Relaxed structures from a DFT study of Mn at the Σ9 (114)[1-10] symmetric tilt grain boundary in fcc Ir

They can include metastable forms and reference structures, such as a clean host or a free molecule. Learned potentials proposed many of the starting structures, and made any amorphous part.

A slab (200 Ir and 1 Mn atoms, net moment 3.9 μB), relaxed in r2SCAN with the first 36 atoms held:
201
Lattice="10.8752 0 0 5.4376 11.5349 0 0 0 35.73" pbc="T T F"
Ir 2.04 4.224 15.573
Ir 4.759 4.224 15.573
Ir 7.477 4.224 15.573
Ir 10.196 4.224 15.573
Ir 6.118 8.422 16.151
Ir 8.837 8.422 16.151
Ir 11.555 8.422 16.151
Ir 14.274 8.422 16.151
Ir 2.04 1.862 16.715
Ir 4.759 1.862 16.715
Ir 7.477 1.862 16.715
Ir 10.196 1.862 16.715
Ir 4.759 6.303 17.214
Ir 7.477 6.303 17.214
Ir 10.196 6.303 17.214
Ir 12.915 6.303 17.214
Ir 4.759 9.906 17.844
Ir 7.477 9.906 17.844
Ir 10.196 9.906 17.844
Ir 12.915 9.906 17.844
Ir 3.399 4.138 17.882
Ir 6.118 4.138 17.882
Ir 8.837 4.138 17.882
Ir 11.555 4.138 17.882
Ir 0.68 0.536 18.513
Ir 3.399 0.536 18.513
Ir 6.118 0.536 18.513
Ir 8.837 0.536 18.513
Ir 6.118 7.629 19.012
Ir 8.837 7.629 19.012
Ir 11.555 7.629 19.012
Ir 14.274 7.629 19.012
Ir 2.04 2.655 19.575
Ir 4.759 2.655 19.575
Ir 7.477 2.655 19.575
Ir 10.196 2.655 19.575
Ir 3.402 1.84 6.5
Ir 6.117 1.84 6.5
Ir 8.839 1.844 6.5
Ir 11.555 1.844 6.5
Mn 10.198 6.829 6.747
Ir 7.481 11.046 7.016
Ir 12.914 11.045 7.016
Ir 10.197 11.054 7.007
Ir 15.635 11.057 7.016
Ir 2.051 4.005 7.592
Ir 4.76 4.007 7.603
Ir 7.469 4.005 7.592
Ir 10.197 4.052 7.559
Ir 8.831 8.816 7.972
Ir 11.563 8.816 7.972
Ir 6.116 8.86 7.993
Ir 14.278 8.861 7.993
Ir 2.035 1.549 8.665
Ir 4.759 1.546 8.665
Ir 7.483 1.549 8.665
Ir 10.197 1.554 8.665
Ir 3.407 6.059 8.792
Ir 6.114 6.059 8.792
Ir 8.799 6.069 8.767
Ir 11.597 6.069 8.766
Ir 15.635 10.549 9.512
Ir 7.481 10.563 9.514
Ir 10.197 10.551 9.497
Ir 12.914 10.563 9.514
Ir 8.842 3.522 9.842
Ir 11.552 3.522 9.843
Ir 3.397 3.51 9.853
Ir 6.121 3.51 9.852
Ir 4.759 7.966 10.16
Ir 7.475 7.966 10.17
Ir 10.196 7.971 10.179
Ir 12.918 7.966 10.17
Ir 0.676 0.905 10.877
Ir 3.399 0.9 10.874
Ir 6.12 0.9 10.874
Ir 8.842 0.905 10.878
Ir 4.759 5.462 11.095
Ir 7.471 5.457 11.11
Ir 10.197 5.459 11.1
Ir 12.922 5.458 11.111
Ir 6.119 9.916 11.719
Ir 8.839 9.912 11.714
Ir 11.554 9.912 11.713
Ir 14.274 9.916 11.719
Ir 2.043 2.858 12.103
Ir 4.759 2.852 12.108
Ir 7.475 2.858 12.103
Ir 10.197 2.858 12.098
Ir 6.119 7.392 12.47
Ir 8.839 7.388 12.468
Ir 11.555 7.388 12.468
Ir 14.275 7.393 12.47
Ir 2.04 0.289 13.166
Ir 4.759 0.289 13.164
Ir 7.479 0.289 13.166
Ir 10.197 0.292 13.168
Ir 3.404 4.798 13.346
Ir 6.113 4.799 13.346
Ir 8.835 4.799 13.341
Ir 11.557 4.799 13.341
Ir 4.759 9.327 14.006
Ir 7.477 9.323 14.005
Ir 10.197 9.325 14.004
Ir 12.916 9.323 14.005
Ir 3.398 2.227 14.399
Ir 6.12 2.227 14.399
Ir 8.837 2.231 14.399
Ir 11.555 2.231 14.399
Ir 4.759 6.7 14.643
Ir 7.475 6.699 14.642
Ir 10.196 6.699 14.641
Ir 12.917 6.699 14.643
Ir 6.117 11.21 15.565
Ir 8.836 11.206 15.566
Ir 11.555 11.207 15.565
Ir 14.274 11.21 15.566
Ir 4.758 5.439 20.159
Ir 7.477 5.439 20.16
Ir 10.195 5.439 20.16
Ir 12.914 5.439 20.16
Ir 6.118 9.987 20.154
Ir 8.836 9.987 20.154
Ir 11.555 9.987 20.154
Ir 14.274 9.987 20.154
Ir 0.68 0.93 21.084
Ir 3.399 0.93 21.085
Ir 6.118 0.93 21.085
Ir 8.837 0.93 21.085
Ir 4.759 7.993 21.326
Ir 7.478 7.993 21.326
Ir 10.196 7.993 21.326
Ir 12.915 7.993 21.326
Ir 3.4 3.554 21.722
Ir 6.119 3.554 21.722
Ir 8.837 3.554 21.722
Ir 11.556 3.555 21.721
Ir 7.477 10.566 22.387
Ir 10.196 10.566 22.387
Ir 12.915 10.566 22.387
Ir 15.634 10.567 22.387
Ir 3.4 6.055 22.559
Ir 6.119 6.055 22.559
Ir 8.838 6.055 22.559
Ir 11.556 6.055 22.559
Ir 2.04 1.621 23.258
Ir 4.759 1.621 23.258
Ir 7.478 1.621 23.257
Ir 10.197 1.621 23.257
Ir 6.119 8.621 23.618
Ir 8.837 8.621 23.618
Ir 11.556 8.621 23.618
Ir 14.275 8.621 23.618
Ir 2.04 4.145 24.004
Ir 4.759 4.145 24.004
Ir 7.478 4.145 24.004
Ir 10.197 4.145 24.004
Ir 6.118 11.227 24.632
Ir 8.837 11.227 24.632
Ir 11.556 11.227 24.632
Ir 14.274 11.227 24.632
Ir 4.76 6.668 24.852
Ir 7.478 6.668 24.852
Ir 10.197 6.668 24.852
Ir 12.916 6.668 24.852
Ir 3.399 2.189 25.564
Ir 6.118 2.189 25.564
Ir 8.837 2.189 25.564
Ir 11.556 2.189 25.564
Ir 4.759 9.273 25.868
Ir 7.478 9.273 25.868
Ir 10.197 9.273 25.868
Ir 12.916 9.273 25.868
Ir 3.401 4.786 26.209
Ir 6.119 4.786 26.209
Ir 8.838 4.786 26.209
Ir 11.557 4.786 26.209
Ir 2.042 0.29 26.946
Ir 4.761 0.29 26.946
Ir 7.48 0.29 26.946
Ir 10.198 0.29 26.946
Ir 6.119 7.313 27.064
Ir 8.838 7.313 27.064
Ir 11.556 7.313 27.064
Ir 14.275 7.313 27.064
Ir 2.041 3.093 27.729
Ir 4.76 3.093 27.729
Ir 7.479 3.093 27.729
Ir 10.197 3.093 27.729
Ir 6.12 9.776 28.119
Ir 8.838 9.776 28.119
Ir 11.557 9.776 28.119
Ir 14.276 9.776 28.119
Ir 3.401 5.278 28.711
Ir 6.12 5.277 28.711
Ir 8.839 5.277 28.711
Ir 11.558 5.277 28.711
Ir 4.76 7.607 29.227
Ir 7.479 7.607 29.227
Ir 10.198 7.608 29.227
Ir 12.917 7.608 29.227

A slab (199 Ir and 1 Mn atoms, net moment 3.2 μB), relaxed in r2SCAN with the first 36 atoms held:
200
Lattice="10.8752 0 0 5.4376 11.5349 0 0 0 35.73" pbc="T T F"
Ir 2.04 4.224 15.573
Ir 4.759 4.224 15.573
Ir 7.477 4.224 15.573
Ir 10.196 4.224 15.573
Ir 6.118 8.422 16.151
Ir 8.837 8.422 16.151
Ir 11.555 8.422 16.151
Ir 14.274 8.422 16.151
Ir 2.04 1.862 16.715
Ir 4.759 1.862 16.715
Ir 7.477 1.862 16.715
Ir 10.196 1.862 16.715
Ir 4.759 6.303 17.214
Ir 7.477 6.303 17.214
Ir 10.196 6.303 17.214
Ir 12.915 6.303 17.214
Ir 4.759 9.906 17.844
Ir 7.477 9.906 17.844
Ir 10.196 9.906 17.844
Ir 12.915 9.906 17.844
Ir 3.399 4.138 17.882
Ir 6.118 4.138 17.882
Ir 8.837 4.138 17.882
Ir 11.555 4.138 17.882
Ir 0.68 0.536 18.513
Ir 3.399 0.536 18.513
Ir 6.118 0.536 18.513
Ir 8.837 0.536 18.513
Ir 6.118 7.629 19.012
Ir 8.837 7.629 19.012
Ir 11.555 7.629 19.012
Ir 14.274 7.629 19.012
Ir 2.04 2.655 19.575
Ir 4.759 2.655 19.575
Ir 7.477 2.655 19.575
Ir 10.196 2.655 19.575
Ir 3.398 1.841 6.5
Ir 6.116 1.841 6.5
Ir 8.835 1.841 6.499
Ir 11.554 1.841 6.5
Ir 7.475 11.046 7.016
Ir 10.194 11.046 7.016
Ir 12.912 11.046 7.016
Ir 15.631 11.046 7.016
Ir 2.039 4.01 7.608
Ir 4.757 4.01 7.608
Ir 7.476 4.01 7.608
Ir 10.195 4.01 7.608
Ir 6.116 8.861 7.997
Ir 8.835 8.861 7.997
Ir 11.554 8.861 7.997
Ir 14.273 8.861 7.997
Ir 2.038 1.547 8.662
Ir 4.756 1.547 8.662
Ir 7.475 1.547 8.662
Ir 10.194 1.547 8.662
Ir 3.399 6.059 8.78
Ir 6.118 6.059 8.78
Ir 8.836 6.059 8.78
Ir 11.555 6.059 8.78
Ir 7.476 10.555 9.517
Ir 10.195 10.555 9.517
Ir 12.914 10.555 9.517
Ir 15.633 10.555 9.517
Ir 3.398 3.507 9.859
Ir 6.116 3.507 9.859
Ir 8.835 3.507 9.859
Ir 11.554 3.507 9.859
Ir 4.756 7.958 10.163
Ir 7.475 7.958 10.163
Ir 10.194 7.958 10.163
Ir 12.913 7.958 10.163
Ir 0.679 0.902 10.875
Ir 3.398 0.902 10.874
Ir 6.117 0.902 10.874
Ir 8.836 0.902 10.874
Ir 4.757 5.462 11.094
Ir 7.476 5.462 11.094
Ir 10.194 5.462 11.094
Ir 12.913 5.461 11.095
Ir 6.117 9.915 11.723
Ir 8.836 9.915 11.723
Ir 11.555 9.914 11.723
Ir 14.273 9.915 11.723
Ir 2.039 2.855 12.109
Ir 4.758 2.855 12.109
Ir 7.476 2.855 12.109
Ir 10.195 2.855 12.109
Ir 6.117 7.39 12.469
Ir 8.836 7.39 12.469
Ir 11.555 7.39 12.469
Ir 14.273 7.39 12.469
Ir 2.039 0.289 13.168
Ir 4.758 0.289 13.168
Ir 7.477 0.289 13.169
Ir 10.195 0.289 13.168
Ir 3.398 4.8 13.339
Ir 6.117 4.801 13.339
Ir 8.835 4.8 13.339
Ir 11.554 4.8 13.339
Ir 4.758 9.323 14.005
Ir 7.477 9.323 14.005
Ir 10.195 9.323 14.005
Ir 12.914 9.323 14.005
Ir 3.399 2.228 14.402
Ir 6.118 2.228 14.401
Ir 8.836 2.228 14.401
Ir 11.555 2.228 14.402
Ir 4.758 6.699 14.642
Ir 7.476 6.699 14.642
Ir 10.195 6.699 14.642
Ir 12.914 6.698 14.642
Ir 6.116 11.208 15.568
Ir 8.835 11.208 15.568
Ir 11.553 11.208 15.568
Ir 14.274 11.208 15.569
Ir 4.759 5.441 20.153
Ir 7.477 5.442 20.165
Ir 10.196 5.441 20.153
Ir 12.915 5.435 20.157
Ir 6.119 9.987 20.152
Ir 8.836 9.987 20.152
Ir 11.552 9.988 20.158
Ir 14.279 9.988 20.158
Ir 0.683 0.929 21.087
Ir 3.398 0.929 21.087
Ir 6.119 0.933 21.085
Ir 8.838 0.933 21.084
Ir 4.761 7.989 21.324
Ir 7.479 7.996 21.333
Ir 10.195 7.989 21.324
Ir 12.916 7.992 21.326
Ir 3.401 3.551 21.726
Ir 6.121 3.557 21.716
Ir 8.836 3.557 21.716
Ir 11.556 3.551 21.725
Ir 7.478 10.568 22.388
Ir 10.202 10.562 22.373
Ir 12.916 10.568 22.385
Ir 15.629 10.562 22.373
Ir 3.4 6.055 22.556
Ir 6.116 6.052 22.559
Ir 8.842 6.052 22.559
Ir 11.559 6.056 22.556
Ir 2.042 1.618 23.275
Ir 4.759 1.624 23.258
Ir 7.479 1.624 23.261
Ir 10.2 1.624 23.258
Ir 6.122 8.63 23.622
Ir 8.837 8.63 23.622
Ir 11.555 8.627 23.619
Ir 14.278 8.627 23.619
Ir 2.041 4.147 24.005
Ir 4.762 4.148 24
Ir 10.196 4.149 23.999
Ir 7.479 4.151 24.001
Ir 6.13 11.229 24.636
Ir 8.828 11.229 24.636
Ir 11.554 11.228 24.617
Ir 14.279 11.228 24.617
Ir 4.763 6.675 24.848
Ir 7.48 6.667 24.848
Ir 10.196 6.675 24.848
Ir 12.917 6.673 24.849
Ir 3.395 2.181 25.576
Ir 6.114 2.184 25.565
Ir 8.844 2.184 25.565
Ir 11.564 2.181 25.576
Ir 4.775 9.286 25.874
Ir 7.48 9.295 25.883
Ir 10.184 9.286 25.874
Ir 12.917 9.277 25.865
Ir 3.406 4.799 26.203
Ir 6.12 4.785 26.203
Ir 8.84 4.785 26.203
Ir 11.554 4.799 26.203
Ir 4.777 0.271 26.929
Ir 10.185 0.272 26.93
Ir 7.481 0.289 26.951
Ir 6.122 7.3 27.058
Ir 8.836 7.3 27.058
Ir 11.557 7.323 27.061
Ir 14.278 7.323 27.061
Mn 2.042 0.387 27.168
Ir 4.747 3.095 27.724
Ir 7.48 3.088 27.723
Ir 10.214 3.095 27.723
Ir 2.042 3.181 27.748
Ir 6.108 9.739 28.138
Ir 8.852 9.739 28.138
Ir 11.559 9.777 28.122
Ir 14.277 9.777 28.122
Ir 3.417 5.3 28.714
Ir 6.127 5.269 28.706
Ir 8.837 5.269 28.705
Ir 11.546 5.3 28.714
Ir 4.762 7.622 29.227
Ir 7.481 7.609 29.229
Ir 10.199 7.622 29.226
Ir 12.918 7.592 29.232
